Trigonal VFeGaC from first principles

This crystal was modelled from VMnGaC (P-3m1; itself a constructed crystal) by replacing Mn by Fe.

How was it computed?
The geometry is from PBEsol (VASP, 520 eV cutoff) under symmetry constraints. Single-point runs followed with the hybrid HSE06 (our DFT code).

Computing times, on virtual CPUs of a shared AMD EPYC server
Method | k-points | One run
PBEsol (VASP) | 14×14×3 | not given
r2SCAN (our DFT code) | 14×14×3 | 52 s on 1 CPU
HISS (our DFT code) | 11×11×3 | 88 s on 8 CPUs
HSE06 (our DFT code) | 11×11×3 | 43 s on 8 CPUs
PBEsol+DMFT (w2dynamics) | 20×20×4 | not given
One run is the wall time to compute the 8-atom cell from scratch, at fixed geometry with those k-points, plus any analysis of its bands, orbitals and charges, which differs between methods. DMFT's k-points and times are for primitive cells, which can have fewer atoms, and one run covers its bands and all the iterations of its loop.

The formation energy's elemental references include diamond-cubic C. The anisotropy is the energy with the spins across an axis, as a mean over such directions, less that with them along it. Here that axis is the crystal's main axis of symmetry. It is the spin-orbit part alone, with no dipolar or shape energy, for a perfectly ordered crystal at 0 K, from the magnetic force theorem on a finer k-mesh than the one listed (in the first method, 26×26×5). In tests on 17 metals, PBEsol gave the measured sign for 16, but came within a factor of two for only 10. HSE06 tends to make a metal's bands too wide and its moments too large, so a GGA is often nearer to measurement. Bulk VFeGaC was computed with parallel spins. At its relaxed geometry under PBEsol, one antiparallel start ends about 140 meV per magnetic atom higher, and no other order was tried.

Where are the atoms?
The crystal is trigonal (P-3m1). Its primitive cell in JSON:
{"lattice_angstrom": [[2.8812, 0.0, 0.0], [-1.4406, 2.4952, 0.0], [0.0, 0.0, 12.2653]], "species": ["C", "C", "V", "V", "Fe", "Fe", "Ga", "Ga"], "fractional": [[0.0, 0.0, 0.0], [0.0, 0.0, 0.5], [0.3333, 0.6667, 0.0898], [0.6667, 0.3333, 0.9102], [0.3333, 0.6667, 0.4219], [0.6667, 0.3333, 0.5781], [0.3333, 0.6667, 0.7391], [0.6667, 0.3333, 0.2609]]}

What does the calculation predict?
Method | Formation energy (eV/atom) | Spin moment per atom (μB) | Volume per atom (Å³) | Magnetocrystalline anisotropy (positive for an easy axis), in meV/atom
PBEsol | −0.353 | 0.34 | 11.02 | −0.005
HSE06 | n/a | 0.55 | n/a | n/a

It has no band gap in PBEsol, and the states at the Fermi level are mainly Fe d and V d. It has none in HISS or HSE06 either. OFR2 in the program VASP has no result, as it failed a test of convergence. Dynamical mean-field theory (PBEsol+DMFT in w2dynamics; U = 6.6 eV and J = 0.82 eV on Fe d; U = 4.9 eV and J = 0.64 eV on V d) describes the paramagnet at 600 K. Such results depend on U and J. The paramagnet is a metal whose quasiparticles are damped, so its mass enhancement is rough. It has a mass enhancement of 2.1 and unscreened d moments of up to 0.9 μB.

What is known of its stability?
At 0 K, PBEsol in our DFT code finds no imaginary vibration at the zone centre.